Relaxed point defects in MgZn3Se4 (P-43m)

Each is one defect in a periodic cell, named by the atoms that it adds and removes. Nearby atoms may have rearranged, and its site needn't be the most stable one. Unless it was free, the lattice is the bulk crystal's, which may come from another functional.

Mg in place of one Se atom (Mg7Se23Zn18, charge +2), relaxed in r2SCAN+rVV10:
48
Lattice="-5.7134 -5.7134 5.7134 -5.7134 5.7134 5.7134 -5.7134 0 -11.4268" pbc="T T T"
Se -7.095 -1.372 -10.027
Se -7.276 1.369 -7.146
Zn -8.458 -2.745 -6.117
Zn -8.668 2.861 -5.767
Mg -5.712 -0.017 -5.708
Mg -11.123 -5.413 -5.416
Se -7.264 -1.564 -4.277
Se -10 1.446 -4.295
Se -4.236 1.37 -4.214
Mg -9.094 -3.376 -3.376
Zn -11.474 2.847 -2.954
Zn -8.596 0.076 -2.898
Zn -5.692 2.786 -2.859
Zn -2.777 -0.049 -2.791
Zn -11.855 -2.722 -2.717
Se -7.26 -4.285 -1.553
Se -9.981 -1.568 -1.557
Se -12.875 1.378 -1.573
Se -4.266 -1.474 -1.47
Se -7.192 1.431 -1.478
Se -15.738 -1.362 -1.393
Se -10.033 4.163 -1.449
Mg -11.434 -0.012 -0.028
Mg -5.724 -0.016 0.011
Zn -8.544 2.83 0.015
Zn -8.603 -2.921 0.082
Se -12.85 -1.567 1.379
Se -7.212 -1.495 1.436
Se -9.958 1.413 1.423
Se -7.172 4.256 1.436
Se -4.3 1.496 1.467
Zn -2.899 -0.029 2.735
Zn -5.797 -2.935 2.815
Zn -11.337 2.81 2.838
Zn -14.203 -0.361 2.909
Zn -8.57 -0.03 2.856
Zn -5.734 2.906 2.891
Se -9.987 -1.489 4.209
Se -4.332 -1.452 4.15
Se -7.192 1.464 4.221
Se -7.091 -4.312 4.336
Zn -8.622 -2.939 5.631
Mg -11.407 -0.021 5.693
Mg -5.749 0.002 5.676
Zn -8.518 2.892 5.687
Se -7.28 -1.454 7.089
Se -9.976 1.506 7.116
Zn -8.694 -0.024 8.507

Mg in place of one Se atom (Mg7Se23Zn18, charge +4), loosely relaxed in r2SCAN+rVV10:
48
Lattice="-5.7134 -5.7134 5.7134 -5.7134 5.7134 5.7134 -5.7134 0 -11.4268" pbc="T T T"
Se -7.278 1.358 -7.181
Zn -8.236 -2.511 -6.315
Mg -5.659 0.052 -5.777
Zn -8.661 2.804 -5.745
Se -7.204 -1.519 -4.3
Se -10.013 1.436 -4.308
Se -4.28 1.378 -4.216
Mg -8.672 -2.98 -2.972
Zn -2.834 -0.034 -2.851
Zn -8.593 0.17 -2.891
Zn -11.431 2.804 -2.944
Zn -5.685 2.806 -2.865
Zn -12.036 -2.513 -2.538
Se -12.877 1.362 -1.56
Se -7.206 -4.302 -1.505
Se -10.014 -1.526 -1.512
Se -4.239 -1.461 -1.461
Se -7.179 1.461 -1.485
Se -10.037 4.136 -1.43
Mg -5.741 -0.029 -0.034
Zn -8.539 2.8 0.035
Mg -11.466 0.056 0.056
Zn -8.605 -2.919 0.195
Se -12.865 -1.571 1.364
Se -7.197 -1.467 1.432
Se -9.907 1.383 1.441
Se -4.324 1.472 1.405
Se -7.203 4.238 1.449
Se -1.502 -1.484 1.504
Zn -2.983 0.014 2.734
Zn -5.776 -2.899 2.783
Zn -11.195 2.815 2.828
Zn -5.738 2.837 2.825
Zn -8.536 -0.047 2.887
Zn -13.923 -0.598 3.208
Se -7.211 -4.213 4.225
Se -9.997 -1.474 4.197
Se -4.358 -1.444 4.167
Se -7.193 1.473 4.222
Mg -6.028 5.41 5.405
Zn -8.673 -2.903 5.658
Mg -5.77 0.012 5.671
Zn -8.567 2.832 5.687
Mg -11.36 -0.103 5.777
Se -7.285 -1.441 7.072
Se -10.013 1.504 7.119
Zn -8.688 0.026 8.459
Se -9.936 -1.479 9.912

Mg in place of one Se atom (Mg7Se23Zn18, charge -2), relaxed in r2SCAN+rVV10:
48
Lattice="-5.7134 -5.7134 5.7134 -5.7134 5.7134 5.7134 -5.7134 0 -11.4268" pbc="T T T"
Se -7.007 -1.314 -10.007
Zn -8.504 0.023 -8.621
Se -7.259 1.442 -7.08
Zn -9.067 -3.301 -6.07
Mg -5.761 -0.064 -5.696
Mg -11.409 0.001 -5.699
Zn -8.602 2.886 -5.707
Mg -10.845 -5.142 -5.139
Se -7.247 -1.542 -4.215
Se -9.935 1.453 -4.227
Mg -9.17 -3.434 -3.473
Zn -11.783 -3.327 -3.37
Zn -5.643 2.78 -2.881
Zn -11.398 2.886 -2.884
Zn -5.684 -2.796 -2.792
Zn -8.536 0.002 -2.799
Zn -2.732 0.034 -2.768
Se -9.977 -1.562 -1.551
Se -12.808 1.452 -1.571
Se -7.218 -4.238 -1.515
Se -4.195 -1.423 -1.412
Se -7.127 1.455 -1.411
Se -15.722 -1.307 -1.306
Se -9.954 4.138 -1.335
Mg -11.441 -0.055 -0.065
Zn -8.564 -2.845 -0.001
Mg -5.662 0.021 0.078
Zn -8.55 2.8 0.092
Se -9.897 -4.335 1.468
Se -12.78 -1.577 1.454
Se -7.22 -1.426 1.471
Se -10.005 1.427 1.498
Se -4.219 1.557 1.483
Se -7.126 4.259 1.489
Zn -14.689 -0.278 2.457
Zn -5.775 -2.826 2.878
Zn -8.581 0.035 2.903
Zn -5.635 2.953 2.959
Se -4.29 -1.339 4.105
Se -9.989 -1.452 4.238
Se -7.159 1.513 4.271
Se -7.047 -4.272 4.374
Zn -8.535 -2.823 5.654
Mg -11.442 0.055 5.692
Zn -8.463 2.951 5.797
Se -7.308 -1.342 7.138
Se -9.987 1.545 7.165
Zn -8.637 0.033 8.601

Mg in place of one Se atom (Mg7Se23Zn18, charge -4), relaxed in r2SCAN+rVV10:
48
Lattice="-5.7134 -5.7134 5.7134 -5.7134 5.7134 5.7134 -5.7134 0 -11.4268" pbc="T T T"
Zn -8.517 0.014 -8.549
Se -7.132 1.534 -7.265
Se -9.865 -1.416 -7.157
Mg -5.74 0.012 -5.848
Mg -11.379 -0.079 -5.673
Zn -8.507 2.804 -5.736
Mg -11.325 -5.664 -5.63
Zn -9.429 -3.765 -5.548
Se -9.946 1.464 -4.23
Se -7.04 -1.301 -4.084
Zn -11.246 -3.711 -3.779
Mg -8.815 -3.006 -3.097
Zn -2.824 0.058 -2.913
Zn -14.255 -0.023 -2.825
Zn -8.471 0.189 -2.752
Zn -11.43 2.811 -2.781
Zn -5.586 -2.736 -2.749
Se -9.937 4.225 -1.453
Se -7.094 -4.089 -1.369
Se -4.116 -1.401 -1.387
Se -12.944 1.486 -1.441
Se -7.068 1.59 -1.365
Se -9.815 -1.286 -1.324
Mg -11.551 0.005 0.02
Mg -5.683 0.007 0.01
Zn -8.677 2.854 0.026
Zn -8.478 -2.722 0.128
Se -9.939 -4.25 1.383
Se -4.212 1.467 1.414
Se -12.94 -1.465 1.503
Se -10.01 1.449 1.534
Se -7.186 4.213 1.464
Se -7.1 -1.373 1.587
Zn -15.175 0.185 1.991
Zn -11.412 -2.82 2.733
Zn -5.676 2.805 2.839
Zn -8.58 0.043 2.922
Zn -5.63 -2.801 3.002
Se -7.19 -4.262 4.215
Se -9.983 -1.454 4.241
Se -4.288 4.18 4.215
Se -7.155 1.458 4.295
Zn -8.514 -2.814 5.706
Mg -11.463 0 5.714
Zn -8.56 2.795 5.822
Se -7.202 -1.453 7.183
Se -10.039 1.44 7.223
Se -7.177 4.197 7.166

Mg in place of one Se atom (Mg7Se23Zn18, charge +3, atomic moments summing to 0.3 μB), relaxed in r2SCAN+rVV10:
48
Lattice="-5.7134 -5.7134 5.7134 -5.7134 5.7134 5.7134 -5.7134 0 -11.4268" pbc="T T T"
Se -7.266 1.363 -7.167
Zn -8.321 -2.62 -6.169
Mg -5.694 0.012 -5.733
Zn -8.655 2.812 -5.742
Se -7.216 -1.535 -4.254
Se -10.003 1.432 -4.288
Se -4.264 1.395 -4.229
Mg -8.925 -3.234 -3.222
Zn -8.589 0.103 -2.881
Zn -11.437 2.825 -2.934
Zn -5.691 2.809 -2.86
Zn -2.828 -0.035 -2.843
Zn -11.901 -2.614 -2.613
Se -12.873 1.374 -1.558
Se -7.218 -4.255 -1.519
Se -9.972 -1.54 -1.519
Se -4.251 -1.463 -1.469
Se -7.19 1.457 -1.484
Se -10.026 4.168 -1.445
Mg -11.442 0.015 0.011
Mg -5.738 -0.019 -0.024
Zn -8.545 2.827 0.022
Zn -8.59 -2.904 0.135
Se -12.862 -1.562 1.373
Se -7.198 -1.467 1.441
Se -9.932 1.404 1.429
Se -4.307 1.469 1.43
Se -7.19 4.25 1.445
Se -1.471 -1.464 1.464
Zn -2.94 -0.008 2.747
Zn -5.768 -2.896 2.798
Zn -11.261 2.814 2.835
Zn -5.74 2.852 2.838
Zn -8.557 -0.029 2.871
Zn -14.025 -0.444 3.086
Se -7.187 -4.233 4.248
Se -9.995 -1.469 4.207
Se -4.329 -1.453 4.178
Se -7.193 1.47 4.223
Mg -5.821 5.624 5.608
Zn -8.661 -2.902 5.66
Mg -11.402 -0.052 5.728
Mg -5.759 0.007 5.674
Zn -8.567 2.846 5.68
Se -7.267 -1.453 7.091
Se -10.001 1.494 7.125
Zn -8.677 0.006 8.483
Se -9.964 -1.456 9.948

Mg in place of one Se atom (Mg7Se23Zn18, charge +1, atomic moments summing to 0.5 μB), relaxed in r2SCAN+rVV10:
48
Lattice="-5.7134 -5.7134 5.7134 -5.7134 5.7134 5.7134 -5.7134 0 -11.4268" pbc="T T T"
Se -7.089 -1.305 -10.044
Se -7.328 1.408 -7.124
Zn -8.718 -3.13 -5.982
Zn -8.716 2.879 -5.781
Mg -5.773 0.006 -5.721
Mg -11.125 -5.2 -5.361
Se -7.263 -1.554 -4.306
Se -9.985 1.434 -4.286
Se -4.232 1.385 -4.249
Mg -9.099 -3.359 -3.373
Zn -11.745 -3.23 -3.143
Zn -11.463 2.884 -3.014
Zn -8.584 0.014 -2.872
Zn -5.683 2.791 -2.892
Zn -2.793 -0.027 -2.796
Se -7.252 -4.242 -1.564
Se -10.019 -1.582 -1.59
Se -12.831 1.421 -1.633
Se -4.264 -1.459 -1.456
Se -7.193 1.46 -1.485
Se -10.033 4.188 -1.446
Se -15.777 -1.281 -1.347
Mg -11.422 -0.003 -0.105
Zn -8.656 -2.827 0.05
Mg -5.72 0.023 0.017
Zn -8.557 2.835 0.03
Se -12.84 -1.551 1.348
Se -7.209 -1.471 1.433
Se -9.972 1.418 1.426
Se -7.166 4.268 1.445
Se -4.288 1.501 1.493
Zn -5.787 -2.899 2.83
Zn -2.905 -0.062 2.814
Zn -11.345 2.901 2.78
Zn -8.566 -0.008 2.864
Zn -5.703 2.93 2.917
Zn -13.953 -0.511 3.133
Se -10.015 -1.462 4.204
Se -4.309 -1.503 4.197
Se -7.177 1.474 4.239
Se -7.138 -4.269 4.317
Zn -8.633 -2.878 5.655
Mg -11.398 0.019 5.716
Mg -5.75 -0.041 5.696
Zn -8.5 2.916 5.711
Se -7.271 -1.48 7.13
Se -9.957 1.519 7.136
Zn -8.647 -0.04 8.535

Mg in place of one Se atom (Mg7Se23Zn18, charge -1, atomic moments summing to 0.5 μB), relaxed in r2SCAN+rVV10:
48
Lattice="-5.7134 -5.7134 5.7134 -5.7134 5.7134 5.7134 -5.7134 0 -11.4268" pbc="T T T"
Se -7.044 -1.28 -10.025
Se -7.347 1.409 -7.034
Zn -8.87 -3.443 -6.043
Mg -11.413 -0.051 -5.691
Mg -5.767 -0.032 -5.689
Zn -8.671 2.921 -5.715
Mg -10.933 -5.118 -5.207
Se -7.245 -1.541 -4.233
Se -9.962 1.465 -4.24
Mg -9.211 -3.293 -3.474
Zn -11.799 -3.451 -3.221
Zn -5.67 2.815 -2.872
Zn -11.412 2.946 -2.943
Zn -5.678 -2.8 -2.826
Zn -8.529 0.04 -2.828
Zn -2.757 0.031 -2.775
Se -12.753 1.408 -1.659
Se -9.955 -1.544 -1.552
Se -7.219 -4.243 -1.509
Se -4.211 -1.43 -1.424
Se -7.143 1.479 -1.427
Se -9.966 4.222 -1.412
Se -15.757 -1.279 -1.319
Mg -11.415 -0.031 -0.077
Zn -8.584 -2.831 0.023
Zn -8.555 2.854 0.042
Mg -5.68 0.028 0.059
Se -12.82 -1.529 1.423
Se -9.926 -4.308 1.475
Se -7.202 -1.435 1.473
Se -9.99 1.458 1.461
Se -4.243 1.533 1.501
Se -7.143 4.269 1.485
Zn -14.39 -0.146 2.69
Zn -2.87 -0.034 2.84
Zn -5.765 -2.844 2.882
Zn -8.571 0.045 2.882
Zn -5.665 2.935 2.956
Se -4.254 -1.473 4.202
Se -9.981 -1.442 4.228
Se -7.147 1.482 4.283
Se -7.073 -4.269 4.364
Zn -8.558 -2.837 5.665
Mg -11.421 0.041 5.708
Zn -8.464 2.937 5.769
Se -7.254 -1.452 7.171
Se -9.963 1.533 7.161
Zn -8.628 -0.03 8.548

Mg in place of one Se atom (Mg7Se23Zn18, charge -3, atomic moments summing to 0.5 μB), loosely relaxed in r2SCAN+rVV10:
48
Lattice="-5.7134 -5.7134 5.7134 -5.7134 5.7134 5.7134 -5.7134 0 -11.4268" pbc="T T T"
Zn -8.563 -0.028 -8.503
Se -7.187 1.503 -7.219
Se -9.876 -1.499 -7.099
Mg -5.752 0.012 -5.822
Mg -11.375 -5.611 -5.674
Mg -11.393 -0.077 -5.686
Zn -8.545 2.826 -5.733
Zn -9.355 -3.883 -5.621
Se -12.875 4.24 -4.25
Se -12.85 -1.523 -4.232
Se -9.957 1.468 -4.24
Se -7.084 -1.345 -4.111
Zn -11.328 -3.861 -3.67
Mg -8.81 -2.991 -3.084
Zn -14.206 -0.058 -2.852
Zn -2.869 0.06 -2.924
Zn -5.595 -2.747 -2.753
Zn -8.479 0.185 -2.77
Zn -11.435 2.82 -2.807
Se -12.907 1.465 -1.468
Se -9.951 4.268 -1.499
Se -7.091 -4.099 -1.36
Se -4.135 -1.395 -1.393
Se -9.833 -1.326 -1.37
Se -7.086 1.589 -1.38
Mg -11.516 0.01 0.009
Mg -5.679 0.028 0.017
Zn -8.65 2.901 -0.004
Zn -8.481 -2.728 0.127
Se -9.984 -4.214 1.394
Se -4.211 1.471 1.448
Se -12.965 -1.432 1.478
Se -9.994 1.48 1.499
Se -7.187 4.242 1.465
Se -7.096 -1.374 1.577
Zn -15.012 0.244 2.147
Zn -11.444 -2.78 2.771
Zn -8.57 0.063 2.901
Zn -5.685 2.826 2.851
Zn -5.628 -2.821 2.965
Se -7.218 -4.247 4.179
Se -9.971 -1.432 4.241
Se -4.289 4.222 4.232
Se -7.151 1.469 4.296
Zn -8.515 -2.819 5.706
Mg -11.435 0.02 5.731
Zn -8.536 2.833 5.805
Se -9.974 1.442 7.215

Zn in place of one Se atom (Mg6Se23Zn19, charge +4), loosely relaxed in r2SCAN+rVV10:
48
Lattice="-5.7134 -5.7134 5.7134 -5.7134 5.7134 5.7134 -5.7134 0 -11.4268" pbc="T T T"
Se -7.296 1.349 -7.204
Zn -8.294 -2.576 -6.256
Mg -5.624 0.089 -5.832
Zn -8.664 2.802 -5.774
Se -7.191 -1.507 -4.341
Se -10.049 1.452 -4.34
Se -4.288 1.358 -4.192
Zn -8.625 0.226 -2.925
Zn -11.469 2.799 -2.945
Zn -5.709 2.809 -2.871
Zn -2.829 -0.065 -2.837
Zn -8.333 -2.64 -2.65
Zn -11.981 -2.576 -2.599
Se -12.898 1.348 -1.568
Se -10.046 -1.529 -1.511
Se -4.252 -1.473 -1.452
Se -7.19 1.451 -1.494
Se -10.037 4.14 -1.468
Mg -5.751 -0.028 -0.033
Zn -8.546 2.819 -0.001
Mg -11.493 0.08 0.069
Zn -8.617 -2.944 0.236
Se -12.872 -1.579 1.347
Se -7.195 -1.481 1.427
Se -9.882 1.372 1.417
Se -4.335 1.463 1.407
Se -7.212 4.231 1.436
Se -1.515 -1.485 1.49
Zn -3.006 -0.018 2.733
Zn -5.78 -2.909 2.793
Zn -11.14 2.805 2.8
Zn -5.763 2.82 2.822
Zn -8.544 -0.073 2.884
Zn -13.963 -0.535 3.138
Se -7.22 -4.226 4.225
Se -10.014 -1.485 4.192
Se -4.363 -1.466 4.174
Se -12.906 1.387 4.208
Se -7.209 1.451 4.213
Se -4.253 4.223 4.194
Mg -5.989 5.453 5.453
Zn -8.684 -2.913 5.654
Mg -5.789 -0.017 5.662
Zn -8.563 2.821 5.679
Mg -11.331 -0.115 5.807
Se -7.299 -1.459 7.071
Se -10.003 1.508 7.129
Zn -8.701 -0.007 8.46

Zn in place of one Se atom (Mg6Se23Zn19, charge -2), relaxed in r2SCAN+rVV10:
48
Lattice="-5.7134 -5.7134 5.7134 -5.7134 5.7134 5.7134 -5.7134 0 -11.4268" pbc="T T T"
Se -7.046 -1.308 -10.006
Se -7.319 1.454 -7.056
Zn -8.946 -3.286 -6.027
Mg -5.785 -0.081 -5.715
Mg -11.419 -0.029 -5.682
Zn -8.63 2.927 -5.647
Mg -11.247 -5.159 -5.516
Se -7.266 -1.609 -4.319
Se -9.949 1.441 -4.232
Zn -9.619 -4.056 -3.913
Zn -11.793 -3.378 -3.28
Zn -5.757 -2.848 -2.87
Zn -8.557 -0.125 -2.875
Zn -2.846 -0.012 -2.88
Zn -5.71 2.788 -2.917
Zn -11.348 2.927 -2.897
Zn -14.286 0.035 -2.789
Se -10.029 -1.632 -1.625
Se -12.749 1.469 -1.562
Se -4.232 -1.454 -1.465
Se -7.17 1.406 -1.486
Se -9.895 4.215 -1.389
Se -15.738 -1.307 -1.325
Zn -8.602 -2.863 -0.093
Mg -11.383 -0.1 -0.092
Mg -5.688 0.015 0.016
Zn -8.561 2.775 0.021
Se -9.958 -4.305 1.411
Se -7.249 -1.418 1.416
Se -12.836 -1.481 1.486
Se -9.992 1.421 1.464
Se -4.253 1.536 1.461
Se -7.146 4.211 1.482
Zn -5.773 -2.785 2.803
Zn -2.841 0.028 2.824
Zn -8.583 0.031 2.88
Zn -14.19 0.049 2.96
Zn -5.663 2.92 2.96
Se -4.295 -1.387 4.133
Se -7.199 -4.212 4.198
Se -10.004 -1.466 4.208
Se -7.166 1.484 4.286
Se -12.704 1.465 4.423
Zn -8.583 -2.806 5.653
Mg -11.302 -0.018 5.836
Zn -8.483 2.959 5.759
Se -7.297 -1.402 7.161
Se -9.903 1.556 7.224

Zn in place of one Se atom (Mg6Se23Zn19, charge -4), loosely relaxed in r2SCAN+rVV10:
48
Lattice="-5.7134 -5.7134 5.7134 -5.7134 5.7134 5.7134 -5.7134 0 -11.4268" pbc="T T T"
Zn -8.506 -0.001 -8.624
Se -7.233 1.487 -7.193
Zn -9.09 -3.343 -5.877
Mg -5.729 0.05 -5.757
Mg -11.418 -0.011 -5.701
Zn -8.583 2.861 -5.747
Mg -10.986 -5.247 -5.292
Se -7.164 -1.379 -4.274
Se -9.948 1.457 -4.254
Zn -9.211 -3.976 -3.6
Zn -11.462 -3.291 -3.346
Zn -2.776 0.049 -2.861
Zn -5.634 2.77 -2.9
Zn -11.44 2.866 -2.902
Zn -5.792 -2.724 -2.805
Zn -8.562 -0.044 -2.833
Se -12.865 1.472 -1.555
Se -7.185 -4.183 -1.473
Se -4.203 -1.406 -1.46
Se -10.027 -1.368 -1.438
Se -7.139 1.458 -1.442
Se -10.003 4.098 -1.312
Zn -8.562 -2.749 -0.096
Mg -5.693 0 0.019
Mg -11.486 0.066 0.025
Zn -8.564 2.77 0.07
Se -9.869 -4.254 1.392
Se -12.778 -1.592 1.45
Se -4.227 1.492 1.421
Se -7.204 -1.405 1.492
Se -7.141 4.229 1.452
Se -10.014 1.487 1.568
Zn -15 -0.606 2.2
Zn -5.749 -2.823 2.9
Zn -8.597 0.03 2.91
Zn -5.645 2.878 2.883
Se -4.259 -1.374 4.163
Se -7.094 -4.295 4.305
Se -9.984 -1.471 4.262
Se -7.176 1.494 4.272
Se -4.327 4.304 4.31
Zn -8.501 -2.847 5.673
Mg -11.473 0.073 5.68
Zn -8.569 2.897 5.783
Se -7.107 4.32 7.086
Se -7.244 -1.402 7.161
Se -10.014 1.485 7.198
Zn -8.618 -0.008 8.613

Zn in place of one Se atom (Mg6Se23Zn19, charge -3, atomic moments summing to 0.4 μB), loosely relaxed in r2SCAN+rVV10:
48
Lattice="-5.7134 -5.7134 5.7134 -5.7134 5.7134 5.7134 -5.7134 0 -11.4268" pbc="T T T"
Se -7.084 -1.373 -10.046
Zn -8.522 -0.023 -8.615
Se -7.244 1.46 -7.177
Zn -8.835 -3.139 -5.777
Mg -5.689 0.055 -5.757
Zn -8.592 2.851 -5.763
Mg -11.409 -0.023 -5.715
Mg -10.977 -5.284 -5.289
Se -7.167 -1.37 -4.302
Se -9.957 1.464 -4.267
Zn -9.392 -4.047 -3.71
Zn -11.431 -3.108 -3.103
Zn -11.459 2.844 -2.911
Zn -5.635 2.752 -2.873
Zn -5.791 -2.745 -2.84
Zn -8.577 -0.033 -2.849
Zn -2.756 0.024 -2.819
Se -7.312 -4.193 -1.606
Se -12.897 1.459 -1.584
Se -4.221 -1.424 -1.458
Se -15.736 -1.376 -1.395
Se -10.05 -1.352 -1.437
Se -7.15 1.438 -1.435
Se -10.019 4.057 -1.318
Zn -8.584 -2.759 -0.102
Mg -5.686 0.001 0.038
Mg -11.521 0.076 0.03
Zn -8.555 2.764 0.083
Se -9.847 -4.265 1.429
Se -12.777 -1.629 1.44
Se -4.224 1.498 1.45
Se -7.202 -1.433 1.477
Se -7.134 4.245 1.452
Se -10.012 1.469 1.557
Zn -14.887 -0.622 2.306
Zn -5.74 -2.848 2.871
Zn -8.592 0.011 2.896
Zn -5.654 2.896 2.895
Se -4.253 -1.42 4.168
Se -7.066 -4.282 4.346
Se -9.992 -1.465 4.262
Se -7.168 1.484 4.26
Mg -11.543 0.102 5.598
Zn -8.519 -2.834 5.686
Zn -8.536 2.91 5.755
Se -10.024 1.485 7.126
Se -7.223 -1.418 7.168
Zn -8.637 -0.008 8.551

One interstitial Zn atom (Mg12Se48Zn37, charge +2), relaxed in r2SCAN+rVV10:
97
Lattice="5.7134 11.4268 5.7134 5.7134 5.7134 -11.4268 -5.7134 11.4268 -5.7134" pbc="T T T"
Zn 2.861 17.144 -14.12
Se 4.239 12.899 -12.892
Se 1.445 15.652 -12.862
Se 4.274 18.627 -12.863
Se 4.224 24.31 -12.86
Zn 2.872 14.291 -11.392
Mg -0.002 17.125 -11.397
Mg 5.709 17.132 -11.406
Zn 2.859 19.994 -11.387
Mg 5.705 22.84 -11.42
Se 4.254 9.964 -9.996
Se 1.481 12.858 -9.964
Se 1.46 18.592 -9.956
Se 7.161 18.612 -9.971
Se 4.243 21.397 -9.956
Se -1.475 15.653 -9.946
Se 4.249 15.677 -9.946
Se 7.16 24.299 -9.944
Zn 2.903 11.43 -8.559
Zn 8.547 11.44 -8.566
Zn 5.716 14.285 -8.561
Zn 0.117 14.359 -8.647
Zn 2.853 17.141 -8.566
Zn 8.532 17.153 -8.575
Zn 0.013 19.992 -8.565
Zn 5.7 19.992 -8.573
Zn 2.843 22.857 -8.577
Zn 5.697 25.704 -8.568
Zn 5.611 8.653 -8.479
Se 4.252 7.142 -7.167
Se 1.511 9.935 -7.206
Se 7.194 9.942 -7.18
Se 4.269 12.887 -7.165
Se 7.169 15.684 -7.181
Se 4.244 18.601 -7.178
Se 9.927 18.635 -7.203
Se 1.457 21.395 -7.181
Se 7.162 21.4 -7.186
Se 4.248 24.311 -7.185
Se -1.454 12.878 -7.143
Se 1.478 15.674 -7.146
Zn 2.897 8.578 -5.705
Zn -2.849 11.412 -5.704
Mg 0.179 11.422 -5.706
Mg 5.725 11.409 -5.717
Zn 2.904 14.291 -5.699
Zn 8.523 14.29 -5.706
Zn -2.845 14.453 -5.703
Mg 5.709 17.147 -5.721
Mg 11.26 17.143 -5.716
Mg 0.012 17.159 -5.713
Zn 2.851 20.005 -5.747
Zn 8.532 20.008 -5.723
Mg 5.711 22.858 -5.729
Se 1.488 7.163 -4.274
Se -1.449 9.982 -4.255
Se -4.247 12.882 -4.272
Se 7.161 12.88 -4.253
Se 7.174 18.603 -4.256
Se 4.269 21.375 -4.271
Se 4.267 9.96 -4.244
Se 1.51 12.916 -4.22
Se -1.431 15.712 -4.218
Se 4.267 15.691 -4.243
Se 9.928 15.654 -4.225
Se 1.474 18.622 -4.245
Zn -0.147 19.881 -2.97
Zn 2.859 22.858 -3.006
Zn 5.716 14.279 -2.859
Zn 2.848 17.12 -2.865
Zn 8.539 17.139 -2.851
Zn 5.729 19.991 -2.87
Zn 2.882 5.729 -2.849
Zn 2.912 11.441 -2.848
Zn 0.027 14.293 -2.845
Zn 0.154 8.451 -2.73
Se 1.446 4.275 -1.484
Se 4.26 7.184 -1.458
Se 1.488 9.996 -1.454
Se 1.463 15.687 -1.454
Se 7.167 15.679 -1.457
Se 4.271 18.583 -1.488
Se 4.263 12.905 -1.449
Se 1.461 21.415 -1.445
Mg 0.006 5.736 0.002
Zn 2.858 8.562 -0.004
Mg 5.715 11.427 -0.013
Zn 2.846 14.278 -0.001
Zn 8.571 14.285 -0.032
Mg 5.709 17.127 0.003
Zn 2.862 19.844 -0.002
Se 7.161 12.915 1.443
Se 1.463 7.188 1.463
Se 4.23 9.991 1.453
Se 4.246 15.676 1.455
Zn 5.698 14.29 2.846
Zn 2.862 17.116 2.857

Se in place of one Mg atom (Mg11Se49Zn36, charge +2), relaxed in r2SCAN+rVV10:
96
Lattice="5.7134 11.4268 5.7134 5.7134 5.7134 -11.4268 -5.7134 11.4268 -5.7134" pbc="T T T"
Se 1.469 18.622 -15.668
Zn 0.053 14.236 -14.252
Se 1.441 15.672 -12.883
Zn 2.8 8.612 -11.359
Zn 2.848 14.267 -11.424
Mg -0.013 17.132 -11.406
Zn 2.836 19.973 -11.429
Se 4.236 9.987 -9.979
Se 1.442 12.877 -9.984
Se -1.486 15.663 -9.974
Se 4.229 15.681 -9.982
Se 1.447 18.597 -9.969
Se 7.165 18.606 -9.973
Se 4.236 21.373 -9.983
Zn 2.829 11.439 -8.567
Zn -2.814 11.506 -8.624
Zn 0.005 14.292 -8.598
Zn 5.66 14.26 -8.603
Zn 2.837 17.132 -8.578
Zn 8.491 17.054 -8.644
Zn 5.681 19.985 -8.577
Zn 2.847 22.834 -8.592
Zn 2.8 5.792 -8.524
Zn 5.613 8.613 -8.538
Se 4.24 7.172 -7.159
Se 1.451 9.949 -7.198
Se 7.164 9.937 -7.204
Se -1.447 12.885 -7.185
Se 4.234 12.88 -7.18
Se 1.443 15.678 -7.186
Se 7.125 15.671 -7.199
Se 4.222 18.602 -7.184
Se 1.443 21.392 -7.204
Se 7.17 21.367 -7.19
Se 4.237 24.312 -7.205
Zn 8.488 14.221 -5.816
Zn -2.826 14.325 -5.811
Zn -2.827 8.522 -5.661
Zn 2.827 8.579 -5.706
Mg 0.019 11.418 -5.725
Mg 5.705 11.416 -5.733
Zn 2.832 14.283 -5.734
Mg -0.021 17.129 -5.721
Mg 5.669 17.135 -5.73
Se 11.408 17.127 -5.727
Zn 2.826 20.004 -5.743
Mg 5.699 22.842 -5.729
Se 1.442 7.164 -4.27
Se -1.458 9.958 -4.272
Se 4.24 9.965 -4.269
Se 1.457 12.883 -4.266
Se 7.17 12.892 -4.262
Se -1.492 15.65 -4.261
Se 4.221 15.678 -4.269
Se 1.449 18.606 -4.256
Se 7.136 18.598 -4.262
Se 4.213 21.388 -4.258
Se 9.905 15.641 -4.236
Zn 0.068 2.898 -2.911
Zn 2.859 5.727 -2.882
Zn 0.002 8.555 -2.864
Zn 5.692 8.569 -2.88
Zn 2.847 11.418 -2.875
Zn -0.003 14.26 -2.876
Zn 5.682 14.291 -2.886
Zn 2.833 17.12 -2.865
Zn -0.102 19.936 -2.935
Zn 5.684 20.006 -2.861
Zn -2.821 11.339 -2.821
Se 1.448 4.274 -1.475
Se -1.482 7.181 -1.482
Se 4.245 7.168 -1.477
Se 1.444 9.967 -1.482
Se -1.489 12.883 -1.489
Se 4.241 12.889 -1.49
Se 1.443 15.659 -1.476
Se 7.166 15.674 -1.498
Se -1.484 18.568 -1.483
Se 4.222 18.598 -1.476
Se 1.477 21.354 -1.521
Mg -0.016 5.74 -0.015
Zn 2.827 8.552 -0.048
Mg -0.017 11.419 -0.016
Mg 5.696 11.423 -0.042
Zn 2.849 14.27 -0.029
Zn 8.565 14.293 -0.028
Mg -0.018 17.107 -0.016
Mg 5.696 17.128 -0.012
Se 1.447 7.184 1.446
Se 4.229 9.96 1.417
Se 7.165 12.885 1.423
Se 1.447 18.574 1.448
Se 4.236 15.652 1.46
Zn 2.817 5.698 2.818
Zn 2.857 17.127 2.859
Se 4.205 12.913 4.206
